Relaxed structures from a DFT study of interstitial O in amorphous InGaZnO4 (cooled at 3 K/ps)

They can include metastable forms and reference structures, such as a clean host or a free molecule. Learned potentials proposed many of the starting structures, and made any amorphous part.

A periodic cell (Ga24In24O97Zn24), relaxed in r2SCAN:
169
Lattice="12.8984 0 0 0 12.8984 0 0 0 12.8984" pbc="T T T"
Zn 5.849 8.344 0.06
O 9.68 11.956 0.145
O 1.476 2.947 0.246
Zn 3.252 6.656 0.197
Ga 7.851 12.202 0.319
O 11.388 1.366 0.383
O 4.481 2.03 0.355
O 7.862 4.27 0.357
Zn 8.069 6.282 0.413
O 12.657 7.116 0.366
O 5.849 12.188 0.542
O 11.556 4.036 0.621
Ga 10.93 7.705 0.806
O 7.803 1.055 1.055
Zn 5.756 4.959 1.07
O 9.756 6.411 1.186
O 4.842 9.491 1.207
Ga 0.93 12.217 1.328
O 3.832 5.129 1.448
O 7.648 10.615 1.42
O 6.477 6.819 1.475
Zn 10.618 0.002 1.609
In 12.793 2.429 1.551
O 12.109 11.604 1.626
In 3.173 3.11 1.654
O 2.626 7.683 1.692
In 5.738 1.041 1.793
In 8.566 2.809 1.821
O 0.941 5.188 1.866
O 2.374 11.332 1.99
O 5.949 3.244 2.102
Zn 3.066 9.519 2.088
Ga 5.92 10.61 2.113
Zn 10.891 5.061 2.161
O 10.738 8.933 2.176
O 0.904 0.825 2.43
In 0.67 7.279 2.36
Zn 9.023 9.807 2.353
O 3.964 1.472 2.924
Zn 3.45 6.361 2.968
O 10.118 1.261 3.092
O 7.013 3.522 3.1
O 5.28 12.043 3.103
Zn 3.323 12.527 3.106
O 9.654 3.929 3.197
O 11.733 6.535 3.163
O 0.548 9.176 3.239
O 12.279 3.453 3.295
In 11.781 10.425 3.302
In 6.742 7.514 3.427
O 2.173 3.339 3.522
Ga 0.847 4.593 3.664
O 9.779 11.205 3.713
O 7.073 0.944 3.841
O 8.74 8.351 3.768
O 6.192 9.514 3.751
Ga 10.483 7.58 3.988
O 1.768 6.263 4.078
O 3.261 9.521 4.129
Zn 8.872 0.084 4.166
Ga 10.999 2.513 4.219
O 4.791 6.839 4.205
Zn 0.719 0.336 4.272
Ga 6.406 2.508 4.687
O 7.183 5.941 4.722
In 3.379 2.244 4.844
O 4.948 3.692 4.801
Ga 6.028 12.479 4.784
O 12.799 11.481 4.897
O 2.561 0.131 4.972
In 8.789 4.737 4.983
Ga 4.837 9.61 5.016
In 1.426 9.745 5.009
O 11.052 9.033 5.13
Ga 5.451 5.42 5.155
O 12.338 1.449 5.283
In 8.995 9.946 5.327
O 10.141 6.337 5.4
O 7.602 11.635 5.405
O 5.306 1.172 5.702
O 10.426 3.468 5.729
O 0.279 4.814 5.683
O 4.851 11.356 5.729
O 7.569 3.217 5.92
Ga 1.375 6.363 5.867
O 9.546 0.613 6.047
O 0.656 8.056 6.184
In 11.44 12.546 6.193
Zn 0.52 2.81 6.382
Zn 11.37 5.105 6.374
Ga 3.292 12.062 6.399
O 2.428 2.859 6.571
O 5.15 8.795 6.634
O 8.052 8.669 6.661
Zn 9.224 2.344 6.775
Ga 11.916 8.743 6.775
O 2.209 10.602 6.784
O 5.317 5.462 6.999
O 2.722 6.153 7.033
Zn 9.062 7.112 6.958
O 10.102 10.973 7.001
In 8.242 12.249 7.309
O 8.556 5.359 7.446
Ga 5.253 1.226 7.607
Ga 6.645 9.095 7.747
In 6.808 4.17 7.821
In 4.342 7.238 7.772
O 10.758 7.8 7.809
O 3.762 0.165 7.852
In 3.383 4.198 7.872
O 12.501 2.602 8.091
O 12.65 9.796 8.144
O 12.148 12.58 8.122
O 6.886 0.691 8.204
O 5.093 2.966 8.155
O 11.415 5.137 8.395
Ga 1.602 9.885 8.385
O 8.607 2.869 8.466
O 7.115 10.716 8.451
O 1.543 4.648 8.905
O 6.016 7.841 8.943
O 2.694 8.389 8.994
In 11.012 11.024 9.021
Ga 12.584 1.103 9.158
Ga 12.767 4.053 9.166
Ga 11.37 6.851 9.247
In 9.307 4.699 9.349
O 9.156 12.496 9.285
O 4.021 5.741 9.483
Zn 2.903 12.833 9.562
In 1.947 6.499 9.721
O 2.248 10.961 9.752
In 8.114 1.389 9.879
O 7.207 4.914 9.916
O 1.316 0.957 9.963
Ga 8.036 11.097 9.985
O 0.026 7.286 10.053
O 9.899 6.495 10.269
O 9.403 9.927 10.289
O 11.356 1.34 10.505
In 5.932 6.544 10.58
O 3.355 2.796 10.751
O 4.359 0.136 10.888
In 3.403 9.284 10.918
O 11.921 11.231 10.937
O 9.053 3.19 11.006
O 12.406 4.124 10.952
Zn 9.115 8.091 11.041
O 6.54 2.179 11.058
Zn 3.719 4.589 11.19
O 5.229 10.11 11.167
Zn 1.003 11.141 11.294
O 7.314 12.117 11.32
Ga 4.753 1.857 11.454
Zn 1.766 1.869 11.569
Ga 7.194 3.851 11.552
O 2.145 5.745 11.729
Zn 12.873 8.325 11.718
Ga 5.436 11.799 11.68
In 10.911 2.915 11.846
O 4.398 7.555 11.78
Zn 11.955 0.095 11.875
O 7.421 7.54 11.864
O 1.56 9.371 11.902
O 5.539 4.852 11.957
O 10.802 8.648 12.121
Zn 10.449 10.527 12.088
O 0.993 12.721 12.454
In 0.425 5.017 12.731

A periodic cell (Ga24In24O97Zn24), relaxed in HSE06:
169
Lattice="12.8984 0 0 0 12.8984 0 0 0 12.8984" pbc="T T T"
Zn 3.256 6.661 0.198
O 9.676 11.952 0.173
O 1.483 2.936 0.26
O 7.857 4.286 0.325
O 11.387 1.381 0.379
O 4.49 2.017 0.361
Zn 8.033 6.336 0.413
O 12.651 7.122 0.371
Ga 7.851 12.198 0.35
O 11.575 4.032 0.596
O 5.852 12.204 0.569
Ga 10.931 7.725 0.813
O 7.803 1.062 1.081
Zn 5.745 4.981 1.071
O 9.753 6.423 1.113
O 4.861 9.482 1.249
O 3.816 5.117 1.439
Ga 0.926 12.211 1.352
In 12.793 2.428 1.542
O 6.484 6.789 1.502
O 7.641 10.626 1.454
Zn 10.632 0.015 1.614
In 3.18 3.102 1.644
O 2.607 7.682 1.694
O 12.111 11.603 1.661
In 5.74 1.044 1.806
In 8.524 2.848 1.772
O 0.918 5.195 1.862
O 2.362 11.326 2.021
O 5.962 3.247 2.104
Zn 10.871 5.08 2.104
Zn 3.079 9.512 2.103
O 10.724 8.944 2.184
Ga 5.928 10.597 2.162
O 0.887 0.826 2.437
In 0.656 7.278 2.362
Zn 9.012 9.817 2.397
O 3.97 1.474 2.92
Zn 3.435 6.353 2.964
O 10.159 1.221 3.14
O 6.994 3.497 3.094
O 9.647 3.925 3.117
O 11.697 6.554 3.124
O 5.287 12.04 3.126
Zn 3.334 12.524 3.118
O 12.294 3.428 3.292
O 0.522 9.159 3.268
In 11.77 10.42 3.319
In 6.729 7.506 3.418
O 2.193 3.351 3.507
Ga 0.848 4.582 3.648
O 8.729 8.353 3.79
O 6.186 9.497 3.78
O 9.777 11.185 3.761
O 7.078 0.934 3.866
Ga 10.469 7.585 3.991
O 1.743 6.254 4.068
Zn 8.883 0.084 4.194
Ga 11.04 2.473 4.223
O 4.793 6.814 4.192
O 3.258 9.514 4.152
Zn 0.713 0.323 4.28
Ga 6.408 2.498 4.695
O 7.192 5.935 4.707
In 3.386 2.254 4.827
O 4.958 3.685 4.808
Ga 6.035 12.476 4.804
In 8.793 4.721 4.887
O 12.781 11.475 4.912
O 2.563 0.144 4.974
Ga 4.832 9.612 5.037
In 1.425 9.74 5.009
Ga 5.464 5.414 5.146
O 11.043 9.017 5.15
O 12.352 1.439 5.31
O 10.121 6.309 5.372
In 8.997 9.941 5.36
O 7.599 11.627 5.441
O 5.305 1.173 5.704
O 10.411 3.465 5.676
O 0.27 4.817 5.686
O 4.842 11.359 5.736
O 7.578 3.247 5.893
Ga 1.376 6.354 5.858
O 9.549 0.608 6.084
O 0.673 8.053 6.185
In 11.436 12.544 6.208
Zn 0.543 2.816 6.39
Zn 11.348 5.089 6.369
Ga 3.289 12.074 6.397
O 2.452 2.872 6.552
Zn 9.214 2.365 6.75
O 8.06 8.676 6.695
O 5.148 8.802 6.654
Ga 11.931 8.724 6.775
O 2.197 10.616 6.776
Zn 9.063 7.099 6.931
O 5.338 5.478 6.988
O 2.757 6.146 6.98
O 10.095 10.985 7.031
In 8.237 12.252 7.329
O 8.552 5.372 7.479
Ga 5.248 1.245 7.601
O 3.765 0.175 7.848
In 3.393 4.218 7.839
In 6.818 4.192 7.799
In 4.344 7.232 7.764
O 10.79 7.75 7.78
Ga 6.644 9.095 7.766
O 12.552 2.591 8.107
O 5.103 2.99 8.129
O 12.65 9.789 8.141
O 12.14 12.58 8.13
O 6.877 0.699 8.196
O 8.594 2.893 8.446
O 11.407 5.104 8.404
Ga 1.601 9.88 8.368
O 7.117 10.712 8.479
O 1.545 4.671 8.866
O 5.986 7.85 8.957
O 2.675 8.373 8.978
In 11.024 11.021 9.019
Ga 12.611 1.092 9.163
Ga 12.783 4.053 9.166
Ga 11.375 6.823 9.235
O 9.127 12.536 9.307
In 9.291 4.714 9.354
O 4.01 5.736 9.463
Zn 2.93 12.817 9.564
In 1.948 6.487 9.732
O 2.264 10.94 9.741
In 8.107 1.432 9.84
O 7.197 4.92 9.919
O 1.328 0.913 9.986
O 0.026 7.261 10.045
Ga 8.058 11.114 9.994
O 9.902 6.504 10.257
O 9.432 9.948 10.269
O 11.396 1.355 10.509
In 5.922 6.542 10.581
O 3.375 2.771 10.765
O 4.387 0.113 10.899
In 3.36 9.266 10.882
O 11.921 11.251 10.926
O 9.075 3.201 10.984
O 12.441 4.117 10.951
Zn 9.129 8.101 11.037
O 6.555 2.176 11.059
Zn 3.719 4.576 11.169
O 5.171 10.077 11.291
Zn 1 11.145 11.286
O 7.306 12.029 11.371
Ga 4.772 1.837 11.467
Ga 7.185 3.862 11.539
Zn 1.787 1.858 11.578
O 2.144 5.734 11.727
O 4.363 7.554 11.74
Zn 12.855 8.307 11.708
Ga 5.44 11.786 11.724
In 10.93 2.924 11.826
O 7.393 7.596 11.835
Zn 11.975 0.11 11.881
O 5.53 4.859 11.944
O 1.539 9.365 11.869
O 10.798 8.666 12.13
Zn 10.455 10.549 12.079
O 0.993 12.7 12.479
In 0.432 5.019 12.734
Zn 5.806 8.549 12.77

A periodic cell (Ga24In24O97Zn24, charge -1, net moment 1 μB), relaxed in r2SCAN:
169
Lattice="12.8984 0 0 0 12.8984 0 0 0 12.8984" pbc="T T T"
Zn 3.261 6.68 0.194
O 9.696 11.962 0.154
O 4.344 1.81 0.32
O 1.524 2.962 0.255
O 7.854 4.424 0.271
O 12.672 7.119 0.347
Ga 7.869 12.204 0.34
O 11.445 1.357 0.394
Zn 8.044 6.42 0.412
O 5.872 12.168 0.535
O 11.629 4.029 0.606
Ga 10.948 7.7 0.795
O 7.831 1.037 1.113
Zn 5.747 5.035 1.085
O 9.76 6.411 1.145
O 4.857 9.482 1.237
Ga 0.947 12.198 1.335
O 3.815 5.156 1.444
O 7.649 10.589 1.405
O 6.501 6.809 1.539
Zn 10.636 0.019 1.616
In 12.849 2.426 1.556
In 3.272 3.105 1.65
O 12.129 11.572 1.591
O 5.879 3.16 1.725
O 2.624 7.69 1.701
In 5.735 0.985 1.799
In 8.207 2.985 1.777
O 0.948 5.209 1.871
O 2.4 11.325 1.998
Zn 10.896 5.041 2.1
Zn 3.08 9.514 2.102
O 10.74 8.927 2.156
Ga 5.944 10.578 2.155
Zn 9.016 9.775 2.348
O 0.944 0.804 2.437
In 0.664 7.282 2.358
O 4.006 1.471 2.959
O 9.761 3.742 2.999
Zn 3.443 6.36 2.979
O 11.715 6.523 3.123
O 5.301 12.035 3.112
Zn 3.323 12.541 3.113
O 0.536 9.179 3.235
O 10.362 0.996 3.278
O 12.361 3.406 3.322
In 11.759 10.429 3.291
O 7.194 3.743 3.424
O 2.236 3.364 3.501
In 6.744 7.491 3.478
Ga 0.882 4.588 3.657
O 9.744 11.144 3.713
O 8.733 8.333 3.753
O 6.201 9.506 3.785
O 7.086 0.973 3.856
Ga 10.461 7.545 3.97
O 1.763 6.266 4.101
O 3.26 9.519 4.147
Zn 8.883 0.08 4.19
Ga 11.027 2.473 4.173
O 4.794 6.809 4.214
Zn 0.703 0.346 4.28
Ga 6.428 2.559 4.688
In 8.702 4.618 4.714
O 4.934 3.707 4.832
Ga 6.036 12.513 4.798
In 3.389 2.252 4.858
O 12.78 11.479 4.891
O 2.558 0.138 4.971
O 7.22 6.062 4.956
Ga 4.836 9.63 5.032
In 1.411 9.761 5.001
O 11.035 8.993 5.112
Ga 5.482 5.418 5.186
O 12.385 1.461 5.34
O 10.048 6.235 5.295
In 8.992 9.938 5.33
O 7.601 11.651 5.417
O 10.359 3.455 5.624
O 5.312 1.187 5.72
O 0.24 4.828 5.7
O 4.851 11.375 5.733
Ga 1.335 6.367 5.884
O 7.537 3.224 6.022
O 9.532 0.626 6.108
O 0.649 8.079 6.18
In 11.433 12.579 6.192
Zn 11.279 5.07 6.335
Zn 0.523 2.832 6.395
Ga 3.29 12.08 6.398
O 2.431 2.884 6.574
O 5.143 8.808 6.647
O 8.049 8.675 6.664
Zn 9.213 2.389 6.78
Zn 8.959 7.03 6.812
Ga 11.89 8.736 6.762
O 2.196 10.623 6.78
O 5.257 5.452 7.03
O 10.11 10.971 6.995
O 2.649 6.184 7.101
In 8.243 12.263 7.321
Ga 5.269 1.243 7.62
O 8.547 5.381 7.579
O 10.73 7.73 7.719
O 3.761 0.186 7.845
In 6.819 4.194 7.836
In 4.321 7.25 7.769
Ga 6.649 9.09 7.756
In 3.398 4.204 7.876
O 12.497 2.591 8.099
O 12.627 9.78 8.145
O 12.164 12.575 8.123
O 5.105 2.972 8.199
O 6.883 0.682 8.25
O 11.409 5.114 8.373
Ga 1.578 9.889 8.367
O 8.649 2.864 8.51
O 7.116 10.711 8.467
O 1.557 4.595 8.945
O 5.984 7.858 8.958
O 2.677 8.402 8.976
In 11.015 11.034 9.017
Ga 12.583 1.1 9.168
Ga 12.756 4.048 9.166
Ga 11.346 6.839 9.187
O 9.172 12.498 9.293
In 9.312 4.694 9.412
O 4.006 5.756 9.486
Zn 2.895 12.84 9.543
In 1.924 6.49 9.672
O 2.249 10.96 9.737
In 8.134 1.399 9.905
O 1.311 0.939 9.985
O 7.19 4.925 9.95
O 0.008 7.288 9.995
Ga 8.064 11.101 9.983
O 9.928 6.503 10.294
O 9.428 9.93 10.279
O 11.358 1.334 10.519
In 5.896 6.544 10.588
O 3.353 2.774 10.745
O 4.403 0.106 10.816
O 12.386 4.131 10.945
In 3.37 9.286 10.879
O 11.931 11.241 10.937
Zn 9.129 8.099 11.028
O 6.537 2.175 11.104
O 9.045 3.167 11.055
Zn 3.67 4.58 11.174
O 5.215 10.088 11.253
Zn 1.004 11.148 11.289
O 7.334 12.102 11.326
Ga 4.748 1.827 11.432
Ga 7.14 3.879 11.548
Zn 1.793 1.823 11.612
O 2.14 5.777 11.71
Zn 12.861 8.303 11.677
Ga 5.461 11.809 11.677
O 4.37 7.586 11.758
O 7.386 7.635 11.837
Zn 11.981 0.096 11.886
In 10.918 2.905 11.874
O 1.539 9.368 11.877
O 5.471 4.864 11.952
O 10.81 8.655 12.115
Zn 10.477 10.534 12.107
O 1.032 12.719 12.461
In 0.458 5.012 12.723
Zn 5.825 8.599 12.752

A periodic cell (Ga24In24O97Zn24, charge -1, net moment 1 μB), relaxed in HSE06:
169
Lattice="12.8984 0 0 0 12.8984 0 0 0 12.8984" pbc="T T T"
Zn 3.249 6.684 0.194
O 9.685 11.956 0.176
O 4.378 1.839 0.33
O 1.526 2.953 0.266
O 7.855 4.403 0.267
O 11.442 1.37 0.386
Zn 8.032 6.413 0.409
O 12.664 7.126 0.357
Ga 7.862 12.202 0.36
O 11.641 4.025 0.585
O 5.859 12.172 0.554
Ga 10.947 7.725 0.808
O 7.81 1.043 1.122
Zn 5.739 5.044 1.084
O 9.762 6.426 1.1
O 4.865 9.48 1.247
O 3.807 5.146 1.433
O 7.642 10.61 1.443
Ga 0.942 12.194 1.351
In 12.845 2.421 1.543
Zn 10.647 0.026 1.613
In 3.267 3.101 1.64
O 6.52 6.788 1.565
O 12.128 11.577 1.629
O 5.882 3.165 1.744
O 2.607 7.69 1.704
In 5.733 0.983 1.81
In 8.221 2.978 1.772
O 0.93 5.218 1.865
O 2.386 11.32 2.022
Zn 10.881 5.06 2.056
Zn 3.09 9.51 2.114
O 10.725 8.949 2.163
Ga 5.939 10.577 2.173
O 0.928 0.806 2.438
In 0.652 7.283 2.362
Zn 9.006 9.797 2.393
O 4.004 1.471 2.947
O 9.773 3.754 2.97
Zn 3.431 6.351 2.975
O 11.687 6.548 3.095
O 5.299 12.031 3.127
Zn 3.326 12.537 3.124
O 10.344 1.008 3.275
O 12.381 3.382 3.315
O 0.514 9.166 3.262
In 11.753 10.425 3.307
O 7.217 3.697 3.42
O 2.257 3.379 3.49
In 6.74 7.491 3.484
Ga 0.885 4.58 3.639
O 8.727 8.341 3.779
O 6.181 9.491 3.792
O 9.752 11.14 3.763
O 7.087 0.952 3.877
Ga 10.45 7.55 3.982
O 1.743 6.258 4.088
Zn 8.888 0.078 4.212
Ga 11.032 2.473 4.161
O 4.8 6.785 4.198
O 3.252 9.51 4.165
Zn 0.694 0.342 4.283
Ga 6.44 2.547 4.692
In 8.701 4.606 4.681
In 3.401 2.261 4.84
O 4.95 3.697 4.829
Ga 6.038 12.504 4.811
O 7.224 6.044 4.923
O 12.766 11.476 4.904
O 2.556 0.151 4.973
Ga 4.828 9.63 5.044
In 1.409 9.757 5.004
O 11.029 8.983 5.135
Ga 5.491 5.409 5.176
O 12.375 1.455 5.345
O 10.039 6.22 5.282
In 9.003 9.939 5.367
O 7.593 11.636 5.45
O 10.349 3.452 5.601
O 5.309 1.184 5.716
O 0.236 4.831 5.698
O 4.837 11.374 5.733
Ga 1.34 6.36 5.872
O 7.535 3.236 6.019
O 9.531 0.616 6.129
O 0.663 8.074 6.178
In 11.43 12.581 6.203
Zn 11.273 5.059 6.33
Zn 0.536 2.83 6.388
Ga 3.283 12.09 6.395
O 2.448 2.898 6.547
O 8.057 8.677 6.688
O 5.144 8.809 6.656
Zn 9.202 2.394 6.764
Zn 8.967 7.025 6.801
Ga 11.908 8.718 6.766
O 2.186 10.633 6.773
O 5.274 5.461 7.019
O 2.689 6.18 7.045
O 10.103 10.986 7.023
In 8.234 12.266 7.337
Ga 5.261 1.258 7.609
O 8.527 5.399 7.599
O 10.762 7.692 7.705
O 3.762 0.192 7.841
In 3.402 4.225 7.84
In 6.818 4.204 7.824
In 4.327 7.244 7.763
Ga 6.648 9.092 7.766
O 12.55 2.584 8.11
O 12.628 9.777 8.141
O 12.151 12.58 8.128
O 6.873 0.693 8.239
O 5.101 2.99 8.174
O 11.4 5.085 8.384
Ga 1.58 9.886 8.357
O 8.642 2.885 8.496
O 7.123 10.708 8.482
O 1.558 4.63 8.902
O 5.971 7.86 8.96
O 2.665 8.389 8.967
In 11.021 11.035 9.015
Ga 12.61 1.093 9.169
Ga 12.773 4.05 9.162
Ga 11.351 6.812 9.183
O 9.141 12.531 9.312
In 9.294 4.708 9.41
O 3.999 5.762 9.472
Zn 2.919 12.822 9.548
In 1.928 6.488 9.687
O 2.252 10.946 9.728
In 8.124 1.435 9.872
O 1.326 0.912 10
O 7.181 4.926 9.95
O 0.008 7.264 9.994
Ga 8.069 11.114 9.992
O 9.926 6.507 10.279
O 9.44 9.948 10.267
O 11.396 1.347 10.518
In 5.898 6.55 10.585
O 4.414 0.108 10.837
O 3.375 2.773 10.761
O 12.429 4.118 10.945
In 3.348 9.271 10.861
O 11.926 11.254 10.924
O 9.071 3.185 11.033
Zn 9.138 8.105 11.028
O 6.553 2.18 11.095
Zn 3.685 4.585 11.158
O 5.162 10.093 11.268
Zn 1 11.14 11.282
Ga 4.766 1.825 11.444
O 7.321 12.038 11.366
Ga 7.144 3.886 11.543
Zn 1.811 1.838 11.605
O 2.137 5.768 11.709
O 4.358 7.583 11.742
Zn 12.846 8.287 11.674
Ga 5.452 11.8 11.702
O 7.379 7.641 11.828
O 1.528 9.354 11.847
Zn 12.004 0.109 11.884
In 10.937 2.913 11.852
O 5.481 4.876 11.946
O 10.804 8.669 12.124
Zn 10.473 10.552 12.092
O 1.026 12.691 12.478
In 0.461 5.014 12.727
Zn 5.8 8.63 12.714

A periodic cell (Ga24In24O97Zn24, charge -1, net moment 1 μB), relaxed in r2SCAN:
169
Lattice="12.8984 0 0 0 12.8984 0 0 0 12.8984" pbc="T T T"
O 9.701 11.999 0.134
O 1.455 2.932 0.25
Zn 3.453 6.618 0.251
O 7.875 9.391 0.294
O 11.386 1.402 0.36
O 4.651 2.21 0.425
O 7.714 4.281 0.373
Zn 7.981 6.341 0.438
O 12.69 7.138 0.351
Ga 7.888 12.25 0.414
O 11.55 4.072 0.605
O 5.895 12.197 0.632
Ga 10.959 7.722 0.791
O 7.803 1.142 0.978
O 9.745 6.438 1.051
Zn 5.874 4.764 1.336
O 4.99 9.532 1.348
Ga 0.92 12.243 1.328
Zn 10.611 0.065 1.611
In 12.755 2.467 1.566
O 3.936 5.071 1.562
O 6.458 6.68 1.579
O 12.095 11.655 1.644
In 3.107 3.123 1.653
O 2.697 7.692 1.693
In 5.807 1.129 1.867
In 8.435 2.87 1.874
O 0.973 5.187 1.858
Zn 8.834 9.506 1.983
O 7.828 11.157 2.044
O 2.386 11.364 1.963
Zn 10.792 5.09 2.117
O 10.697 9.008 2.114
Zn 3.167 9.549 2.091
Ga 6.009 10.72 2.25
In 0.71 7.296 2.322
O 0.884 0.855 2.431
O 6.48 3.191 2.645
O 3.965 1.553 2.905
Zn 3.463 6.371 3.002
O 10.076 1.362 3.066
O 9.45 4.098 3.138
O 11.689 6.593 3.06
Zn 3.313 12.576 3.098
O 0.528 9.17 3.216
O 5.236 12.129 3.179
O 12.167 3.528 3.28
In 11.756 10.434 3.291
In 6.663 7.569 3.409
O 2.061 3.301 3.526
Ga 0.79 4.613 3.661
O 8.729 8.388 3.706
O 7.105 0.981 3.882
O 6.229 9.567 3.867
Ga 10.472 7.606 3.971
O 1.74 6.271 4.064
O 3.278 9.617 4.132
Zn 8.856 0.131 4.177
O 10.11 11.481 4.19
Zn 0.715 0.324 4.274
Ga 11.016 2.477 4.261
O 4.723 6.957 4.283
Ga 6.332 2.638 4.505
O 7.109 5.928 4.628
In 3.347 2.288 4.843
O 4.86 3.805 4.772
Ga 6.02 12.559 4.834
O 12.893 11.45 4.886
O 2.561 0.175 4.97
In 8.753 4.807 5.003
In 1.428 9.772 4.982
O 11.034 9.031 5.121
Ga 4.831 9.678 5.073
Ga 5.392 5.51 5.18
O 12.309 1.429 5.263
In 8.94 9.979 5.251
O 10.137 6.372 5.386
O 7.567 11.648 5.427
O 5.259 1.272 5.656
O 10.375 3.487 5.695
O 0.243 4.84 5.672
O 7.484 3.276 5.821
O 4.855 11.423 5.794
Ga 1.349 6.386 5.854
In 11.307 12.41 6.045
O 9.488 0.643 6.096
O 0.654 8.085 6.17
Zn 0.489 2.792 6.364
Zn 11.337 5.107 6.379
Ga 3.269 12.105 6.412
O 2.388 2.892 6.567
O 8.015 8.69 6.629
Zn 9.121 2.374 6.726
O 5.113 8.859 6.689
Ga 11.911 8.77 6.764
O 2.227 10.615 6.787
O 5.315 5.534 7.019
O 2.731 6.173 6.979
Zn 9.073 7.17 6.961
O 10.029 10.919 7.063
In 8.216 12.243 7.334
O 8.535 5.403 7.41
Ga 5.231 1.292 7.56
In 6.776 4.208 7.793
In 3.347 4.25 7.841
In 4.303 7.288 7.796
O 10.778 7.801 7.799
Ga 6.641 9.114 7.771
O 3.741 0.231 7.856
O 12.052 12.604 8.014
O 12.503 2.619 8.081
O 5.05 3.021 8.134
O 12.653 9.813 8.143
O 6.849 0.728 8.17
O 8.544 2.927 8.43
O 11.396 5.14 8.395
Ga 1.604 9.909 8.379
O 7.096 10.726 8.51
O 1.524 4.694 8.901
O 5.977 7.878 8.973
O 2.671 8.4 9.013
In 10.991 11.05 9.002
Ga 12.533 1.081 9.094
Ga 12.759 4.061 9.162
Ga 11.373 6.856 9.248
In 9.256 4.746 9.347
O 9.108 12.545 9.314
O 3.982 5.761 9.486
Zn 2.921 12.873 9.579
O 2.277 10.981 9.747
In 1.944 6.509 9.796
O 1.259 0.905 9.932
In 8.078 1.44 9.854
O 7.156 4.93 9.889
Ga 8.033 11.131 10.039
O 0.023 7.287 10.071
O 9.891 6.526 10.252
O 9.407 9.956 10.29
O 11.341 1.376 10.475
In 5.867 6.543 10.597
O 3.296 2.737 10.82
In 3.375 9.311 10.932
O 11.901 11.269 10.917
O 4.314 0.138 11.007
O 6.494 2.212 11.011
O 9.022 3.244 10.999
O 12.419 4.138 10.951
Zn 9.115 8.12 11.086
Zn 3.689 4.542 11.19
O 5.207 10.14 11.292
Zn 0.982 11.208 11.253
O 7.308 12.142 11.378
Ga 4.742 1.873 11.523
Ga 7.106 3.893 11.543
Zn 1.69 1.786 11.584
Zn 12.862 8.383 11.706
In 10.89 2.949 11.83
O 2.197 5.758 11.795
O 7.425 7.442 11.768
O 4.426 7.645 11.81
Ga 5.46 11.843 11.77
Zn 11.885 0.111 11.86
O 1.532 9.444 11.899
O 5.463 4.869 11.954
O 10.858 8.67 12.093
Zn 10.4 10.528 12.084
O 0.97 12.769 12.452
In 0.429 5.043 12.728
Zn 5.975 8.736 12.748
